Relaxed structures from a DFT study of B at the Σ5 (310)[001] symmetric tilt grain boundary in fcc Rh

They can include metastable forms and reference structures, such as a clean host or a free molecule. Learned potentials proposed many of the starting structures, and made any amorphous part.

A periodic cell (BRh152), relaxed in r2SCAN with the first 24 atoms held:
153
Lattice="7.6012 6.0093 0 -7.6012 6.0093 0 0 0 23.541" pbc="T T T"
Rh -1.9 2.79 0.584
Rh 1.9 2.79 0.584
Rh -1.9 8.799 0.584
Rh 1.9 8.799 0.584
Rh 0 0.885 0.99
Rh -3.801 6.894 0.99
Rh 0 6.894 0.99
Rh 3.801 6.894 0.99
Rh -5.701 5.105 1.767
Rh -1.9 5.105 1.767
Rh 1.9 5.105 1.767
Rh 5.701 5.105 1.767
Rh -1.9 2.1 21.774
Rh 1.9 2.1 21.774
Rh -1.9 8.109 21.774
Rh 1.9 8.109 21.774
Rh -3.8 3.89 22.551
Rh 0 3.889 22.551
Rh 3.8 3.89 22.551
Rh 0 9.899 22.551
Rh -5.701 5.795 22.957
Rh -1.9 5.795 22.957
Rh 1.9 5.794 22.957
Rh 5.701 5.795 22.957
Rh -3.8 3.304 2.263
Rh 0 3.304 2.264
Rh 3.8 3.304 2.263
Rh 0 9.313 2.261
Rh -1.899 1.509 2.849
Rh 1.901 1.509 2.849
Rh -1.899 7.517 2.85
Rh 1.901 7.517 2.85
Rh -3.801 5.705 3.477
Rh -0.001 5.704 3.48
Rh 3.799 5.705 3.477
Rh -0.001 11.717 3.476
Rh -1.901 3.902 4.108
Rh 1.9 3.901 4.108
Rh -1.903 9.912 4.102
Rh 1.901 9.912 4.102
Rh 0 2.108 4.682
Rh -3.801 8.118 4.68
Rh 0 8.119 4.678
Rh 3.801 8.118 4.68
Rh -5.699 6.33 5.255
Rh -1.901 6.328 5.257
Rh 1.9 6.328 5.257
Rh 5.697 6.33 5.255
Rh -3.802 4.521 5.879
Rh -0.002 4.518 5.881
Rh 3.798 4.521 5.879
Rh -0.001 10.541 5.857
Rh -1.903 2.711 6.503
Rh 1.897 2.711 6.503
Rh -1.904 8.726 6.493
Rh 1.899 8.726 6.493
Rh -0.004 0.922 7.078
Rh -3.805 6.932 7.075
Rh -0.004 6.936 7.071
Rh 3.797 6.932 7.075
Rh -5.704 5.14 7.65
Rh -1.903 5.135 7.655
Rh 1.897 5.135 7.655
Rh 5.697 5.14 7.65
Rh -0.003 9.364 8.247
Rh -3.8 3.335 8.28
Rh -0.003 3.328 8.287
Rh 3.795 3.335 8.28
Rh -1.902 1.517 8.912
Rh 1.893 1.517 8.912
Rh -1.904 7.535 8.886
Rh 1.895 7.535 8.887
Rh -3.801 5.736 9.495
Rh -0.004 5.72 9.468
Rh 3.794 5.737 9.495
Rh -0.004 11.742 9.501
Rh -1.904 3.925 10.011
Rh 1.896 3.925 10.01
Rh -1.905 9.939 9.989
Rh 1.897 9.939 9.988
Rh -0.003 8.169 10.737
Rh -0.002 2.131 10.776
Rh -3.809 8.149 10.751
Rh 3.804 8.149 10.751
Rh -5.699 6.238 11.188
Rh 5.692 6.239 11.188
Rh -1.906 6.254 11.165
Rh 1.899 6.253 11.165
Rh -1.925 9.226 12.347
Rh 1.919 9.227 12.347
Rh -1.909 3.181 12.362
Rh 1.902 3.181 12.362
B -0.004 7.145 12.525
Rh -0.006 5.052 12.72
Rh -3.799 5.105 12.762
Rh 3.786 5.105 12.761
Rh -0.007 11.133 12.75
Rh -5.704 6.882 13.553
Rh -1.932 6.89 13.553
Rh 1.923 6.89 13.553
Rh 5.694 6.882 13.553
Rh -0.003 8.708 14.046
Rh -0.003 2.658 14.064
Rh -3.807 8.693 14.054
Rh 3.8 8.692 14.054
Rh -1.908 4.47 14.636
Rh 1.898 4.47 14.636
Rh -1.901 10.485 14.631
Rh 1.892 10.486 14.632
Rh -0.003 0.271 15.268
Rh -3.82 6.29 15.279
Rh -0.003 6.29 15.282
Rh 3.814 6.289 15.28
Rh -1.899 2.092 15.892
Rh 1.897 2.092 15.892
Rh -1.904 8.104 15.899
Rh 1.902 8.104 15.899
Rh -3.803 3.89 16.465
Rh -0.002 3.892 16.462
Rh 3.799 3.891 16.465
Rh -0.003 9.903 16.485
Rh -1.906 5.684 17.039
Rh 1.898 5.683 17.04
Rh -5.711 5.68 17.052
Rh 5.705 5.68 17.051
Rh -0.003 1.487 17.666
Rh -3.804 7.494 17.666
Rh -0.002 7.495 17.666
Rh 3.799 7.494 17.665
Rh -1.903 3.297 18.285
Rh 1.9 3.297 18.285
Rh -1.903 9.306 18.289
Rh 1.9 9.306 18.289
Rh -3.803 5.09 18.862
Rh -0.003 5.088 18.861
Rh 3.798 5.09 18.861
Rh -0.003 11.104 18.87
Rh -5.704 6.888 19.439
Rh -1.904 6.886 19.437
Rh 1.897 6.886 19.437
Rh 5.697 6.888 19.439
Rh -0.002 2.686 20.063
Rh -3.803 8.695 20.064
Rh -0.001 8.694 20.063
Rh 3.799 8.694 20.064
Rh -1.901 4.502 20.692
Rh 1.9 4.502 20.692
Rh -1.902 10.511 20.695
Rh 1.901 10.511 20.695
Rh -0.001 0.288 21.276
Rh -3.801 6.299 21.277
Rh -0.001 6.298 21.276
Rh 3.799 6.3 21.278

A periodic cell (BRh152), relaxed in r2SCAN with the first 24 atoms held:
153
Lattice="7.6012 6.0093 0 -7.6012 6.0093 0 0 0 23.541" pbc="T T T"
Rh -1.9 2.79 0.584
Rh 1.9 2.79 0.584
Rh -1.9 8.799 0.584
Rh 1.9 8.799 0.584
Rh 0 0.885 0.99
Rh -3.801 6.894 0.99
Rh 0 6.894 0.99
Rh 3.801 6.894 0.99
Rh -5.701 5.105 1.767
Rh -1.9 5.105 1.767
Rh 1.9 5.105 1.767
Rh 5.701 5.105 1.767
Rh -1.9 2.1 21.774
Rh 1.9 2.1 21.774
Rh -1.9 8.109 21.774
Rh 1.9 8.109 21.774
Rh -3.8 3.89 22.551
Rh 0 3.889 22.551
Rh 3.8 3.89 22.551
Rh 0 9.899 22.551
Rh -5.701 5.795 22.957
Rh -1.9 5.795 22.957
Rh 1.9 5.794 22.957
Rh 5.701 5.795 22.957
Rh -3.8 3.289 2.261
Rh 0 3.287 2.262
Rh 3.801 3.287 2.262
Rh 0 9.299 2.261
Rh -5.699 7.499 2.848
Rh -1.899 7.499 2.847
Rh 1.902 7.502 2.843
Rh 5.703 7.499 2.846
Rh -3.803 5.677 3.478
Rh 0 5.678 3.475
Rh 3.8 5.678 3.474
Rh 0.001 11.687 3.478
Rh -1.901 3.868 4.1
Rh 1.899 3.866 4.1
Rh -1.901 9.878 4.1
Rh 1.9 9.878 4.101
Rh 0.001 2.067 4.676
Rh -3.801 8.076 4.676
Rh -0.002 8.078 4.674
Rh 3.802 8.079 4.674
Rh 1.9 6.288 5.239
Rh -5.702 6.281 5.255
Rh -1.904 6.284 5.251
Rh 5.703 6.284 5.251
Rh -3.803 4.466 5.871
Rh -0.003 4.47 5.864
Rh 3.8 4.47 5.864
Rh -0.002 10.476 5.871
Rh -1.904 2.648 6.491
Rh 1.898 2.656 6.495
Rh -1.902 8.658 6.491
Rh 1.897 8.658 6.489
Rh -0.007 0.857 7.078
Rh -3.801 6.866 7.078
Rh -0.004 6.871 7.066
Rh 3.797 6.871 7.066
Rh -1.901 5.069 7.638
Rh 1.897 5.071 7.62
Rh 5.695 5.068 7.638
Rh -5.704 5.06 7.652
Rh -3.798 3.246 8.263
Rh -0.016 3.27 8.253
Rh 3.811 3.27 8.253
Rh -0.007 9.254 8.263
Rh -5.706 7.426 8.856
Rh -1.912 7.437 8.911
Rh 1.896 7.428 8.902
Rh 5.704 7.437 8.912
Rh -3.79 5.61 9.476
Rh -0.003 5.659 9.473
Rh 3.797 5.658 9.473
Rh -0.018 11.617 9.475
Rh 1.897 3.911 9.948
Rh 1.897 9.799 9.945
Rh -1.901 3.836 9.971
Rh -1.907 9.846 9.971
Rh -0.009 8.062 10.803
Rh 3.805 8.062 10.803
Rh -0.145 2.042 10.868
B 1.899 2.006 10.891
Rh -3.659 8.052 10.868
Rh -5.706 6.009 11.228
Rh -1.883 6.125 11.185
Rh 5.676 6.125 11.184
Rh 1.896 6.175 11.195
Rh 1.896 9.265 12.343
Rh -1.929 3.301 12.37
Rh 1.897 3.409 12.399
Rh -1.879 9.31 12.37
Rh -3.795 5.156 12.82
Rh -0.02 5.197 12.831
Rh 3.809 5.198 12.832
Rh -0.017 11.166 12.819
Rh -5.704 6.992 13.525
Rh -1.911 6.972 13.521
Rh 1.897 6.955 13.545
Rh 5.704 6.973 13.521
Rh 0.002 8.765 14.048
Rh 3.792 8.765 14.047
Rh -0.007 2.782 14.062
Rh -3.8 8.791 14.062
Rh -5.704 4.562 14.628
Rh -1.908 4.563 14.654
Rh 1.897 4.577 14.711
Rh 5.701 4.563 14.655
Rh 0.003 0.367 15.254
Rh -3.809 6.376 15.255
Rh -0.009 6.374 15.271
Rh 3.804 6.374 15.271
Rh -1.899 2.16 15.886
Rh 1.899 2.164 15.89
Rh -1.903 8.17 15.886
Rh 1.899 8.172 15.888
Rh -3.805 3.951 16.466
Rh -0.005 3.954 16.479
Rh 3.802 3.953 16.48
Rh 0.001 9.96 16.466
Rh -5.704 5.739 17.038
Rh -1.909 5.743 17.046
Rh 5.704 5.743 17.046
Rh 1.897 5.754 17.071
Rh -0.001 1.534 17.663
Rh -3.804 7.543 17.664
Rh -0.006 7.549 17.667
Rh 3.802 7.548 17.667
Rh -1.903 3.34 18.287
Rh 1.899 3.341 18.291
Rh -1.901 9.349 18.287
Rh 1.899 9.347 18.286
Rh -3.805 5.126 18.862
Rh -0.005 5.13 18.869
Rh 3.801 5.13 18.869
Rh -0.001 11.135 18.862
Rh -5.705 6.917 19.434
Rh -1.906 6.918 19.437
Rh 1.897 6.92 19.441
Rh 5.7 6.918 19.437
Rh -0.002 2.71 20.065
Rh -3.802 8.719 20.065
Rh -0.001 8.72 20.068
Rh 3.798 8.72 20.068
Rh -5.701 4.519 20.692
Rh -1.901 4.519 20.692
Rh 1.9 4.519 20.694
Rh 5.702 4.519 20.692
Rh 0 0.305 21.277
Rh -3.802 6.314 21.278
Rh -0.001 6.315 21.282
Rh 3.801 6.315 21.282

A periodic cell (BRh152), relaxed in r2SCAN with the first 24 atoms held:
153
Lattice="7.6012 6.0093 0 -7.6012 6.0093 0 0 0 23.541" pbc="T T T"
Rh -1.9 2.79 0.584
Rh 1.9 2.79 0.584
Rh -1.9 8.799 0.584
Rh 1.9 8.799 0.584
Rh 0 0.885 0.99
Rh -3.801 6.894 0.99
Rh 0 6.894 0.99
Rh 3.801 6.894 0.99
Rh -5.701 5.105 1.767
Rh -1.9 5.105 1.767
Rh 1.9 5.105 1.767
Rh 5.701 5.105 1.767
Rh -1.9 2.1 21.774
Rh 1.9 2.1 21.774
Rh -1.9 8.109 21.774
Rh 1.9 8.109 21.774
Rh -3.8 3.89 22.551
Rh 0 3.889 22.551
Rh 3.8 3.89 22.551
Rh 0 9.899 22.551
Rh -5.701 5.795 22.957
Rh -1.9 5.795 22.957
Rh 1.9 5.794 22.957
Rh 5.701 5.795 22.957
Rh -3.801 3.303 2.257
Rh 0 3.303 2.259
Rh 3.801 3.303 2.258
Rh 0 9.31 2.264
Rh -1.899 1.506 2.847
Rh 1.902 1.506 2.846
Rh -1.9 7.516 2.847
Rh 1.903 7.516 2.847
Rh -3.801 5.702 3.475
Rh -0.001 5.704 3.473
Rh 3.8 5.702 3.475
Rh -0.001 11.71 3.478
Rh -1.901 3.898 4.099
Rh 1.899 3.898 4.099
Rh -1.901 9.907 4.104
Rh 1.9 9.907 4.104
Rh -0.001 2.105 4.669
Rh -3.801 8.115 4.676
Rh 0 8.112 4.676
Rh 3.801 8.115 4.676
Rh -5.701 6.323 5.251
Rh -1.902 6.324 5.252
Rh 1.901 6.324 5.251
Rh 5.699 6.323 5.251
Rh -3.804 4.514 5.873
Rh -0.002 4.519 5.866
Rh 3.8 4.515 5.872
Rh -0.002 10.523 5.876
Rh -1.903 2.711 6.489
Rh 1.897 2.711 6.489
Rh -1.899 8.714 6.495
Rh 1.894 8.714 6.495
Rh -0.004 0.929 7.064
Rh -3.803 6.927 7.063
Rh -0.005 6.926 7.073
Rh 3.795 6.927 7.064
Rh -1.894 5.131 7.638
Rh 1.887 5.131 7.638
Rh -5.704 5.133 7.65
Rh 5.698 5.132 7.65
Rh -3.809 3.327 8.267
Rh -0.003 3.331 8.264
Rh 3.804 3.326 8.266
Rh -0.002 9.323 8.286
Rh -1.914 1.526 8.883
Rh 1.905 1.526 8.883
Rh -1.895 7.515 8.905
Rh 1.886 7.515 8.905
Rh -3.794 5.733 9.447
Rh 3.787 5.732 9.445
Rh -0.003 11.715 9.415
Rh -0.003 5.72 9.51
Rh -1.939 3.928 9.993
Rh 1.931 3.928 9.991
Rh -1.918 9.914 9.996
Rh 1.91 9.915 9.996
Rh -3.791 8.144 10.743
Rh 3.786 8.143 10.742
Rh -0.004 2.351 10.789
Rh -0.002 8.132 10.777
Rh -5.595 6.217 11.208
Rh -1.922 6.231 11.188
Rh 1.916 6.23 11.188
Rh 5.587 6.216 11.208
B -0.005 0.446 11.413
Rh -1.944 3.213 12.369
Rh 1.938 3.214 12.368
Rh -1.907 9.201 12.361
Rh 1.901 9.2 12.361
Rh -0.007 5.104 12.747
Rh -3.8 5.096 12.81
Rh 3.788 5.096 12.811
Rh -0.004 11.077 12.873
Rh -5.686 6.904 13.584
Rh -1.903 6.886 13.551
Rh 1.893 6.885 13.551
Rh 5.678 6.903 13.585
Rh -0.003 2.704 14.043
Rh -0.003 8.643 14.067
Rh -3.794 8.699 14.069
Rh 3.787 8.7 14.069
Rh -1.903 4.483 14.642
Rh 1.893 4.483 14.642
Rh -1.902 10.488 14.646
Rh 1.894 10.488 14.646
Rh -0.003 0.309 15.28
Rh -3.797 6.301 15.277
Rh -0.003 6.28 15.272
Rh 3.792 6.301 15.276
Rh -1.899 2.105 15.903
Rh 1.898 2.105 15.903
Rh -1.898 8.103 15.899
Rh 1.896 8.102 15.899
Rh -3.804 3.894 16.476
Rh -0.002 3.895 16.474
Rh 3.8 3.894 16.476
Rh -0.002 9.902 16.468
Rh -5.705 5.688 17.049
Rh 5.699 5.688 17.049
Rh -1.904 5.683 17.051
Rh 1.898 5.683 17.05
Rh -0.002 1.491 17.675
Rh -3.802 7.499 17.67
Rh -0.002 7.495 17.668
Rh 3.798 7.497 17.67
Rh -1.901 3.3 18.295
Rh 1.898 3.3 18.295
Rh -1.901 9.308 18.288
Rh 1.899 9.308 18.289
Rh -3.804 5.092 18.865
Rh -0.003 5.092 18.869
Rh 3.799 5.092 18.865
Rh -0.002 11.099 18.865
Rh -5.705 6.888 19.44
Rh -1.905 6.888 19.44
Rh 1.898 6.888 19.439
Rh 5.699 6.888 19.44
Rh -0.002 2.688 20.069
Rh -3.802 8.696 20.067
Rh -0.002 8.694 20.064
Rh 3.799 8.696 20.067
Rh -1.901 4.504 20.697
Rh 1.901 4.504 20.696
Rh -1.9 10.512 20.694
Rh 1.9 10.512 20.693
Rh 0 0.29 21.277
Rh -3.802 6.301 21.28
Rh -0.001 6.301 21.279
Rh 3.801 6.301 21.28

A periodic cell (BRh152), relaxed in r2SCAN with the first 24 atoms held:
153
Lattice="7.6012 6.0093 0 -7.6012 6.0093 0 0 0 23.541" pbc="T T T"
Rh -1.9 2.79 0.584
Rh 1.9 2.79 0.584
Rh -1.9 8.799 0.584
Rh 1.9 8.799 0.584
Rh 0 0.885 0.99
Rh -3.801 6.894 0.99
Rh 0 6.894 0.99
Rh 3.801 6.894 0.99
Rh -5.701 5.105 1.767
Rh -1.9 5.105 1.767
Rh 1.9 5.105 1.767
Rh 5.701 5.105 1.767
Rh -1.9 2.1 21.774
Rh 1.9 2.1 21.774
Rh -1.9 8.109 21.774
Rh 1.9 8.109 21.774
Rh -3.8 3.89 22.551
Rh 0 3.889 22.551
Rh 3.8 3.89 22.551
Rh 0 9.899 22.551
Rh -5.701 5.795 22.957
Rh -1.9 5.795 22.957
Rh 1.9 5.794 22.957
Rh 5.701 5.795 22.957
Rh -3.801 3.292 2.257
Rh 0 3.288 2.265
Rh 3.801 3.292 2.258
Rh 0 9.3 2.262
Rh -5.7 7.5 2.846
Rh -1.902 7.503 2.846
Rh 1.904 7.504 2.845
Rh 5.702 7.5 2.847
Rh -3.804 5.68 3.478
Rh 0 5.689 3.468
Rh 3.803 5.68 3.477
Rh 0 11.688 3.479
Rh -1.904 3.87 4.099
Rh 1.903 3.87 4.099
Rh -1.901 9.881 4.102
Rh 1.9 9.882 4.102
Rh -0.001 2.067 4.681
Rh -3.802 8.083 4.674
Rh -0.001 8.086 4.674
Rh 3.801 8.083 4.673
Rh -1.9 6.29 5.246
Rh 1.9 6.29 5.244
Rh -5.703 6.288 5.259
Rh 5.702 6.287 5.259
Rh -0.002 4.482 5.834
Rh -3.803 4.471 5.877
Rh 3.799 4.471 5.877
Rh -0.001 10.485 5.881
Rh -1.902 2.657 6.484
Rh 1.896 2.658 6.484
Rh -1.902 8.667 6.492
Rh 1.897 8.666 6.492
Rh -0.003 0.861 7.083
Rh -3.791 6.868 7.052
Rh -0.005 6.868 7.064
Rh 3.783 6.868 7.051
Rh -5.704 5.068 7.65
Rh -1.885 5.063 7.631
Rh 1.879 5.064 7.631
Rh 5.699 5.067 7.648
Rh -3.79 3.253 8.264
Rh -0.003 3.296 8.294
Rh 3.784 3.253 8.264
Rh -0.002 9.256 8.265
Rh -5.662 7.446 8.934
Rh -1.902 7.443 8.899
Rh 1.894 7.442 8.898
Rh 5.654 7.445 8.93
Rh -3.772 5.646 9.45
Rh 3.768 5.646 9.449
Rh -0.003 5.663 9.503
Rh -0.003 11.614 9.559
B -0.005 1.753 9.676
Rh -1.913 3.858 10.005
Rh 1.909 3.86 10.004
Rh -1.92 9.825 9.959
Rh 1.914 9.823 9.959
Rh -3.799 8.069 10.8
Rh -0.001 8.081 10.791
Rh 3.796 8.069 10.799
Rh -5.561 6.048 11.203
Rh 5.555 6.049 11.204
Rh -1.908 6.183 11.191
Rh 1.904 6.184 11.191
Rh -0.004 1.589 11.71
Rh -1.917 9.272 12.348
Rh 1.911 9.273 12.348
Rh -1.948 3.317 12.37
Rh 1.94 3.316 12.37
Rh -0.005 5.197 12.778
Rh -0.005 11.139 12.775
Rh -3.795 5.175 12.853
Rh 3.784 5.176 12.851
Rh -5.689 6.982 13.516
Rh -1.905 6.959 13.538
Rh 1.896 6.96 13.537
Rh 5.682 6.982 13.517
Rh -0.003 8.764 14.031
Rh -0.003 2.813 14.073
Rh -3.797 8.762 14.063
Rh 3.79 8.764 14.064
Rh -5.712 4.552 14.639
Rh 5.704 4.553 14.638
Rh -1.899 4.559 14.664
Rh 1.893 4.558 14.663
Rh -0.003 0.357 15.254
Rh -3.805 6.363 15.271
Rh -0.002 6.356 15.269
Rh 3.8 6.364 15.271
Rh -1.898 2.156 15.892
Rh 1.896 2.156 15.893
Rh -1.897 8.164 15.886
Rh 1.894 8.164 15.886
Rh -3.806 3.949 16.471
Rh -0.003 3.944 16.495
Rh 3.802 3.949 16.471
Rh -0.002 9.955 16.461
Rh -5.708 5.737 17.04
Rh 5.702 5.737 17.039
Rh -1.896 5.736 17.057
Rh 1.892 5.736 17.056
Rh -0.003 1.529 17.665
Rh -3.803 7.54 17.663
Rh -0.003 7.543 17.666
Rh 3.798 7.54 17.662
Rh -1.904 3.336 18.291
Rh 1.901 3.336 18.291
Rh -1.902 9.345 18.284
Rh 1.9 9.345 18.284
Rh -3.804 5.126 18.862
Rh -0.002 5.13 18.876
Rh 3.8 5.125 18.862
Rh -0.002 11.13 18.86
Rh -5.704 6.914 19.435
Rh -1.906 6.918 19.439
Rh 1.899 6.918 19.439
Rh 5.697 6.913 19.435
Rh -0.002 2.707 20.065
Rh -3.803 8.718 20.067
Rh -0.001 8.718 20.066
Rh 3.799 8.718 20.066
Rh -5.701 4.517 20.691
Rh -1.901 4.518 20.694
Rh 1.9 4.519 20.694
Rh 5.701 4.517 20.692
Rh 0 0.302 21.275
Rh -3.802 6.313 21.279
Rh -0.001 6.314 21.282
Rh 3.801 6.313 21.279

A periodic cell (BRh152), relaxed in r2SCAN with the first 24 atoms held:
153
Lattice="7.6012 6.0093 0 -7.6012 6.0093 0 0 0 23.541" pbc="T T T"
Rh -1.9 2.79 0.584
Rh 1.9 2.79 0.584
Rh -1.9 8.799 0.584
Rh 1.9 8.799 0.584
Rh 0 0.885 0.99
Rh -3.801 6.894 0.99
Rh 0 6.894 0.99
Rh 3.801 6.894 0.99
Rh -5.701 5.105 1.767
Rh -1.9 5.105 1.767
Rh 1.9 5.105 1.767
Rh 5.701 5.105 1.767
Rh -1.9 2.1 21.774
Rh 1.9 2.1 21.774
Rh -1.9 8.109 21.774
Rh 1.9 8.109 21.774
Rh -3.8 3.89 22.551
Rh 0 3.889 22.551
Rh 3.8 3.89 22.551
Rh 0 9.899 22.551
Rh -5.701 5.795 22.957
Rh -1.9 5.795 22.957
Rh 1.9 5.794 22.957
Rh 5.701 5.795 22.957
Rh -3.801 3.299 2.262
Rh 0 3.299 2.262
Rh 3.801 3.298 2.262
Rh 0 9.308 2.262
Rh -1.899 1.502 2.847
Rh -5.7 7.511 2.848
Rh -1.899 7.511 2.848
Rh 1.901 7.511 2.848
Rh -3.802 5.695 3.477
Rh -0.001 5.696 3.476
Rh 3.8 5.695 3.476
Rh -0.001 11.705 3.476
Rh -1.901 3.89 4.103
Rh 1.9 3.89 4.102
Rh -1.901 9.899 4.102
Rh 1.899 9.899 4.103
Rh 0 2.094 4.677
Rh -3.8 8.103 4.677
Rh 0 8.103 4.677
Rh 3.801 8.103 4.676
Rh -5.702 6.312 5.253
Rh -1.901 6.312 5.253
Rh 1.899 6.312 5.252
Rh 5.701 6.312 5.252
Rh -3.803 4.502 5.874
Rh -0.002 4.502 5.873
Rh 3.799 4.502 5.872
Rh -0.002 10.511 5.874
Rh -1.904 2.691 6.494
Rh 1.898 2.691 6.494
Rh -1.904 8.7 6.494
Rh 1.898 8.7 6.494
Rh -0.003 0.901 7.07
Rh -3.804 6.91 7.071
Rh -0.005 6.91 7.071
Rh 3.797 6.91 7.069
Rh -5.704 5.113 7.645
Rh -1.904 5.113 7.645
Rh 1.898 5.114 7.642
Rh 5.697 5.114 7.641
Rh -3.804 3.306 8.271
Rh -0.004 3.306 8.268
Rh 3.798 3.31 8.272
Rh -0.002 9.316 8.268
Rh -5.702 7.504 8.901
Rh -1.908 7.503 8.902
Rh 1.897 7.5 8.899
Rh 5.695 7.5 8.899
Rh -3.804 5.704 9.483
Rh -0.002 5.704 9.481
Rh 3.797 5.705 9.487
Rh -0.006 11.713 9.481
Rh -1.904 3.896 9.98
Rh 1.894 3.902 9.973
Rh -1.901 9.912 9.973
Rh 1.896 9.905 9.98
Rh -0.009 2.106 10.761
Rh -3.804 8.119 10.785
Rh 0.003 8.115 10.76
Rh 3.798 8.115 10.765
Rh -5.708 6.211 11.156
Rh -1.901 6.21 11.157
Rh 1.893 6.217 11.168
Rh 5.701 6.217 11.168
Rh -1.912 3.224 12.333
Rh 1.848 3.234 12.317
Rh -1.854 9.242 12.316
Rh 1.905 9.234 12.333
Rh -3.807 5.125 12.716
Rh -0.012 5.13 12.735
Rh 3.794 5.137 12.729
Rh -0.001 11.139 12.735
Rh -5.744 6.908 13.497
Rh -1.867 6.907 13.498
Rh 1.903 6.923 13.517
Rh 5.69 6.923 13.517
Rh -3.803 8.729 13.84
Rh -0.02 2.712 14.015
Rh 0.014 8.72 14.014
Rh 3.797 8.724 14.027
Rh -1.89 4.5 14.607
Rh 1.889 4.522 14.594
Rh 5.704 4.522 14.593
Rh 1.88 10.509 14.608
Rh -0.011 0.302 15.24
Rh -3.803 6.194 15.177
Rh 0.006 6.311 15.24
Rh 3.798 6.338 15.234
B -3.802 8.131 15.787
Rh -1.903 2.117 15.876
Rh 1.777 2.121 15.868
Rh -1.78 8.13 15.868
Rh 1.9 8.126 15.877
Rh -3.803 3.898 16.463
Rh -0.01 3.926 16.458
Rh 3.798 4.028 16.484
Rh 0.005 9.935 16.457
Rh -5.714 5.683 17.038
Rh -1.894 5.684 17.038
Rh 1.885 5.711 17.032
Rh 5.709 5.711 17.032
Rh -0.012 1.502 17.67
Rh -3.803 7.484 17.741
Rh 0.008 7.511 17.671
Rh 3.798 7.511 17.654
Rh -1.906 3.308 18.283
Rh 1.883 3.326 18.297
Rh -1.887 9.336 18.298
Rh 1.903 9.317 18.283
Rh -3.803 5.093 18.856
Rh -0.005 5.106 18.86
Rh 3.798 5.11 18.881
Rh 0 11.115 18.86
Rh -5.716 6.897 19.436
Rh -1.892 6.897 19.437
Rh 1.9 6.9 19.436
Rh 5.694 6.9 19.436
Rh -0.008 2.695 20.064
Rh -3.803 8.715 20.07
Rh 0.004 8.704 20.065
Rh 3.798 8.702 20.062
Rh -5.701 4.507 20.692
Rh -1.901 4.507 20.693
Rh 1.895 4.511 20.697
Rh 5.706 4.511 20.697
Rh 0.001 0.295 21.278
Rh -3.802 6.303 21.276
Rh -0.002 6.304 21.278
Rh 3.8 6.304 21.281
